Relaxed structures from a DFT study of CH2CHCH2 adsorbed on Co(0001)

They can include metastable forms and reference structures, such as a clean host or a free molecule. Learned potentials proposed many of the starting structures, and made any amorphous part.

A slab (C3Co64H5, net moment 103.1 μB), relaxed in rev-vdW-DF2 with the first 32 atoms held:
72
Lattice="9.913 0 0 -4.9565 8.5849 0 0 0 22.5" pbc="T T F"
Co 0 1.431 6
Co 2.478 1.431 6
Co 4.957 1.431 6
Co 7.435 1.431 6
Co -1.239 3.577 6
Co 1.239 3.577 6
Co 3.717 3.577 6
Co 6.196 3.577 6
Co -2.478 5.723 6
Co 0 5.723 6
Co 2.478 5.723 6
Co 4.957 5.723 6
Co -3.717 7.87 6
Co -1.239 7.87 6
Co 1.239 7.87 6
Co 3.717 7.87 6
Co 1.239 0.715 8.001
Co 3.717 0.715 8.001
Co 6.196 0.715 8.001
Co 8.674 0.715 8.001
Co 0 2.862 8.001
Co 2.478 2.862 8.001
Co 4.957 2.862 8.001
Co 7.435 2.862 8.001
Co -1.239 5.008 8.001
Co 1.239 5.008 8.001
Co 3.717 5.008 8.001
Co 6.196 5.008 8.001
Co -2.478 7.154 8.001
Co 0 7.154 8.001
Co 2.478 7.154 8.001
Co 4.957 7.154 8.001
Co 2.482 1.429 10.024
Co 4.959 1.431 10.027
Co 7.444 1.431 10.045
Co 3.724 3.577 10.031
Co 6.206 3.574 10.04
Co -2.471 5.716 10.04
Co 0.004 5.715 10.045
Co 2.478 5.717 10.045
Co 4.96 5.721 10.037
Co -3.714 7.863 10.031
Co -1.238 7.867 10.027
Co 1.248 7.864 10.021
Co 3.723 7.873 10.045
Co -0.001 1.439 10.053
Co -1.238 3.577 10.058
Co 1.232 3.574 10.053
Co 1.268 0.694 11.957
Co 3.718 0.715 11.97
Co 6.17 0.695 11.951
Co 8.673 0.703 12.021
Co 2.511 2.848 11.957
Co 7.404 2.834 12.01
Co 4.956 2.857 11.971
Co -1.231 5.048 12.01
Co 1.249 5.015 12.021
Co 3.726 5.005 11.975
Co 6.195 5.008 11.97
Co 4.963 7.148 11.975
Co -2.475 7.157 11.971
Co 0.005 7.186 11.951
Co 2.478 7.154 11.967
Co 0.026 2.846 12.069
C 8.633 2.16 13.695
C -0.032 4.322 13.696
H 7.664 2.72 13.89
H -1.002 4.88 13.89
C -0.086 2.912 14.032
H 8.569 1.152 14.153
H 0.809 4.881 14.153
H 0.719 2.447 14.607

A slab (C3Co64H5, net moment 103.7 μB), relaxed in rev-vdW-DF2 with the first 32 atoms held:
72
Lattice="9.913 0 0 -4.9565 8.5849 0 0 0 22.5" pbc="T T F"
Co 0 1.431 6
Co 2.478 1.431 6
Co 4.957 1.431 6
Co 7.435 1.431 6
Co -1.239 3.577 6
Co 1.239 3.577 6
Co 3.717 3.577 6
Co 6.196 3.577 6
Co -2.478 5.723 6
Co 0 5.723 6
Co 2.478 5.723 6
Co 4.957 5.723 6
Co -3.717 7.87 6
Co -1.239 7.87 6
Co 1.239 7.87 6
Co 3.717 7.87 6
Co 1.239 0.715 8.001
Co 3.717 0.715 8.001
Co 6.196 0.715 8.001
Co 8.674 0.715 8.001
Co 0 2.862 8.001
Co 2.478 2.862 8.001
Co 4.957 2.862 8.001
Co 7.435 2.862 8.001
Co -1.239 5.008 8.001
Co 1.239 5.008 8.001
Co 3.717 5.008 8.001
Co 6.196 5.008 8.001
Co -2.478 7.154 8.001
Co 0 7.154 8.001
Co 2.478 7.154 8.001
Co 4.957 7.154 8.001
Co 0.004 1.433 10.027
Co 2.489 1.435 10.043
Co 4.954 1.434 10.042
Co 7.44 1.435 10.031
Co -1.235 3.587 10.035
Co 1.248 3.584 10.043
Co 3.725 3.582 10.032
Co 6.202 3.581 10.034
Co 2.48 5.72 10.042
Co 4.963 5.726 10.034
Co -3.707 7.868 10.035
Co 1.228 7.863 10.044
Co 3.723 7.872 10.031
Co -2.465 5.731 10.062
Co 0.008 5.728 10.051
Co -1.231 7.874 10.051
Co 1.221 0.736 11.958
Co 3.726 0.731 12.018
Co 6.226 0.733 11.958
Co 8.677 0.717 11.975
Co 0.008 2.835 11.958
Co 2.491 2.869 11.969
Co 4.964 2.87 11.97
Co 7.435 2.864 11.97
Co -1.231 4.976 12.012
Co 1.257 5.007 12.018
Co 3.728 5.01 11.971
Co 6.197 5.008 11.97
Co -2.502 7.177 12.012
Co 2.508 7.171 11.959
Co 4.959 7.153 11.97
Co 0.019 7.165 12.086
C -0.024 5.698 13.714
C -1.272 7.861 13.714
H -0.985 5.135 13.916
H -2.242 7.311 13.916
C -0.079 7.108 14.05
H 3.628 0.293 14.152
H 0.829 5.141 14.153
H 0.729 7.575 14.62

A slab (C3Co64H5, net moment 103.7 μB), relaxed in rev-vdW-DF2 with the first 32 atoms held:
72
Lattice="9.913 0 0 -4.9565 8.5849 0 0 0 22.5" pbc="T T F"
Co 0 1.431 6
Co 2.478 1.431 6
Co 4.957 1.431 6
Co 7.435 1.431 6
Co -1.239 3.577 6
Co 1.239 3.577 6
Co 3.717 3.577 6
Co 6.196 3.577 6
Co -2.478 5.723 6
Co 0 5.723 6
Co 2.478 5.723 6
Co 4.957 5.723 6
Co -3.717 7.87 6
Co -1.239 7.87 6
Co 1.239 7.87 6
Co 3.717 7.87 6
Co 1.239 0.715 8.001
Co 3.717 0.715 8.001
Co 6.196 0.715 8.001
Co 8.674 0.715 8.001
Co 0 2.862 8.001
Co 2.478 2.862 8.001
Co 4.957 2.862 8.001
Co 7.435 2.862 8.001
Co -1.239 5.008 8.001
Co 1.239 5.008 8.001
Co 3.717 5.008 8.001
Co 6.196 5.008 8.001
Co -2.478 7.154 8.001
Co 0 7.154 8.001
Co 2.478 7.154 8.001
Co 4.957 7.154 8.001
Co 0.009 1.427 10.034
Co 7.44 1.42 10.042
Co -1.231 3.573 10.032
Co 1.251 3.57 10.035
Co 6.187 3.563 10.045
Co -2.472 5.72 10.031
Co 0.006 5.719 10.027
Co 2.491 5.72 10.043
Co 4.956 5.719 10.042
Co -3.709 7.867 10.034
Co -1.233 7.873 10.034
Co 1.251 7.869 10.043
Co 3.728 7.866 10.032
Co 2.493 1.433 10.061
Co 4.967 1.429 10.051
Co 3.727 3.574 10.051
Co 1.241 0.71 11.97
Co 3.725 0.678 12.01
Co 6.217 0.711 12.018
Co 8.687 0.711 11.971
Co 0.002 2.855 11.97
Co 2.453 2.879 12.011
Co 7.466 2.873 11.959
Co -1.236 5.005 11.975
Co 1.22 5.023 11.957
Co 3.724 5.016 12.018
Co 6.226 5.018 11.959
Co 0.01 7.123 11.958
Co -2.477 7.151 11.97
Co 2.492 7.155 11.969
Co 4.965 7.155 11.97
Co 4.976 2.867 12.087
C 4.929 1.398 13.713
C 3.675 3.558 13.714
H 3.968 0.83 13.911
H 2.707 3.005 13.914
C 4.87 2.806 14.051
H 5.781 0.841 14.153
H 3.618 4.573 14.154
H 5.676 3.274 14.623

A slab (C3Co64H5, net moment 103.4 μB), relaxed in rev-vdW-DF2 with the first 32 atoms held:
72
Lattice="9.913 0 0 -4.9565 8.5849 0 0 0 22.5" pbc="T T F"
Co 0 1.431 6
Co 2.478 1.431 6
Co 4.957 1.431 6
Co 7.435 1.431 6
Co -1.239 3.577 6
Co 1.239 3.577 6
Co 3.717 3.577 6
Co 6.196 3.577 6
Co -2.478 5.723 6
Co 0 5.723 6
Co 2.478 5.723 6
Co 4.957 5.723 6
Co -3.717 7.87 6
Co -1.239 7.87 6
Co 1.239 7.87 6
Co 3.717 7.87 6
Co 1.239 0.715 8.001
Co 3.717 0.715 8.001
Co 6.196 0.715 8.001
Co 8.674 0.715 8.001
Co 0 2.862 8.001
Co 2.478 2.862 8.001
Co 4.957 2.862 8.001
Co 7.435 2.862 8.001
Co -1.239 5.008 8.001
Co 1.239 5.008 8.001
Co 3.717 5.008 8.001
Co 6.196 5.008 8.001
Co -2.478 7.154 8.001
Co 0 7.154 8.001
Co 2.478 7.154 8.001
Co 4.957 7.154 8.001
Co 4.952 1.425 10.046
Co 7.439 1.425 10.046
Co -1.241 3.572 10.031
Co 1.239 3.569 10.025
Co 3.72 3.571 10.031
Co 6.196 3.572 10.036
Co -2.48 5.725 10.039
Co -0.001 5.715 10.027
Co 2.479 5.715 10.027
Co 4.958 5.724 10.039
Co -1.243 7.867 10.047
Co 1.239 7.87 10.021
Co 3.721 7.867 10.046
Co 0.005 1.415 10.053
Co 2.473 1.415 10.053
Co -3.717 7.861 10.061
Co 3.727 0.713 12.021
Co 6.196 0.709 11.969
Co 8.664 0.713 12.021
Co -0.004 2.889 11.958
Co 2.482 2.889 11.958
Co 4.959 2.864 11.976
Co 7.432 2.864 11.976
Co -1.235 5.002 11.97
Co 1.239 5.001 11.969
Co 3.713 5.002 11.969
Co 6.196 5.001 11.969
Co -2.439 7.133 12.012
Co 0.031 7.134 11.953
Co 2.447 7.134 11.953
Co 4.917 7.133 12.011
Co 1.24 0.736 12.069
C -2.47 8.536 13.701
C 4.947 8.536 13.702
H -2.474 7.419 13.903
H 4.95 7.419 13.905
C 1.238 0.611 14.034
H 3.393 0.403 14.152
H 8.997 0.403 14.153
H 1.238 1.541 14.608

A slab (C3Co64H5, net moment 103.7 μB), relaxed in rev-vdW-DF2 with the first 32 atoms held:
72
Lattice="9.913 0 0 -4.9565 8.5849 0 0 0 22.5" pbc="T T F"
Co 0 1.431 6
Co 2.478 1.431 6
Co 4.957 1.431 6
Co 7.435 1.431 6
Co -1.239 3.577 6
Co 1.239 3.577 6
Co 3.717 3.577 6
Co 6.196 3.577 6
Co -2.478 5.723 6
Co 0 5.723 6
Co 2.478 5.723 6
Co 4.957 5.723 6
Co -3.717 7.87 6
Co -1.239 7.87 6
Co 1.239 7.87 6
Co 3.717 7.87 6
Co 1.239 0.715 8.001
Co 3.717 0.715 8.001
Co 6.196 0.715 8.001
Co 8.674 0.715 8.001
Co 0 2.862 8.001
Co 2.478 2.862 8.001
Co 4.957 2.862 8.001
Co 7.435 2.862 8.001
Co -1.239 5.008 8.001
Co 1.239 5.008 8.001
Co 3.717 5.008 8.001
Co 6.196 5.008 8.001
Co -2.478 7.154 8.001
Co 0 7.154 8.001
Co 2.478 7.154 8.001
Co 4.957 7.154 8.001
Co 0.008 1.427 10.032
Co 2.49 1.424 10.035
Co 7.426 1.417 10.045
Co -1.233 3.574 10.031
Co 1.245 3.574 10.027
Co 3.73 3.574 10.043
Co 6.195 3.573 10.042
Co -2.47 5.721 10.034
Co 0.006 5.728 10.034
Co 2.49 5.723 10.044
Co 4.967 5.72 10.032
Co -3.709 7.866 10.034
Co 3.722 7.859 10.042
Co 4.967 1.428 10.051
Co -1.224 7.872 10.061
Co 1.249 7.868 10.051
Co 1.241 0.709 11.97
Co 3.692 0.734 12.011
Co 8.705 0.727 11.959
Co 0.003 2.859 11.975
Co 2.459 2.877 11.957
Co 4.963 2.87 12.018
Co 7.465 2.872 11.959
Co -1.238 5.005 11.97
Co 1.249 4.977 11.958
Co 3.73 5.01 11.969
Co 6.204 5.009 11.97
Co -2.477 7.149 11.97
Co 0.007 7.118 12.011
Co 2.499 7.15 12.018
Co 4.969 7.15 11.971
Co 6.215 0.72 12.088
C 4.911 1.415 13.713
C 1.211 7.841 13.717
H 3.944 0.86 13.914
H 0.251 7.274 13.913
C 6.106 0.665 14.052
H 4.851 2.431 14.152
H 2.063 7.286 14.156
H 6.911 1.135 14.625
